Relaxed point defects in PbMgIn2S6Se2Na4 (P2/m)

Each is one defect in a periodic cell, named by the atoms that it adds and removes. Nearby atoms may have rearranged, and its site needn't be the most stable one. Unless it was free, the lattice is the bulk crystal's, which may come from another functional.

One In vacancy (In7Mg4Na16Pb4S24Se8), relaxed in r2SCAN:
63
Lattice="6.6686 -7.7696 -0.014 13.3372 0 -0.0279 11.0769 -15.5391 13.4584" pbc="T T T"
Pb 6.715 -7.773 -0.005
Pb 13.324 -7.771 0
Mg 10.019 -5.812 -0.008
Mg 16.684 -5.839 -0.032
Pb 6.675 -3.894 0.03
Pb 13.358 -3.873 -0.029
Mg 3.352 -1.945 -0.002
Mg 10.014 -1.935 -0.007
S 8.971 -7.77 1.438
S 15.591 -7.768 1.429
S 8.939 -3.884 1.449
S 15.618 -3.872 1.424
Se 5.495 -5.859 1.632
Se 12.154 -5.814 1.628
Se 12.163 -1.944 1.611
Se 12.112 -9.711 1.671
Na 14.547 -9.742 3.234
Na 14.578 -5.794 3.221
Na 7.869 -9.612 3.274
Na 7.923 -5.906 3.317
Na 17.676 -11.622 3.446
Na 17.618 -7.806 3.435
Na 4.376 -4.001 3.44
Na 11.011 -7.706 3.507
S 6.466 -7.792 5.132
S 13.369 -11.76 5.176
S 20.206 -11.535 5.192
S 23.319 -13.615 5.26
S 16.811 -13.534 5.281
S 16.553 -9.757 5.298
S 13.245 -7.795 5.431
S 10.005 -9.563 5.536
In 18.997 -13.335 6.476
In 12.418 -9.969 6.627
In 18.856 -9.594 6.58
In 22.224 -15.574 6.735
In 12.366 -13.729 6.693
In 15.628 -11.79 6.74
In 22.293 -11.837 6.74
S 9.204 -8.372 7.094
S 17.915 -11.598 8.129
S 7.879 -9.64 8.102
S 24.427 -15.52 8.163
S 21.044 -13.61 8.171
S 14.414 -13.451 8.248
S 11.094 -11.59 8.171
S 14.423 -9.685 8.21
Na 13.423 -15.46 9.951
Na 20.081 -11.716 10.033
Na 13.398 -11.622 10.012
Na 20.253 -15.557 10.084
Na 16.518 -17.578 10.241
Na 23.265 -17.48 10.16
Na 23.261 -13.609 10.175
Na 16.45 -13.485 10.232
Se 18.964 -21.355 11.826
Se 18.93 -17.466 11.815
Se 25.661 -17.471 11.768
Se 18.925 -13.632 11.784
S 15.497 -19.444 12.012
S 22.166 -19.391 12.004
S 15.507 -15.543 11.982
S 22.203 -15.542 12.005
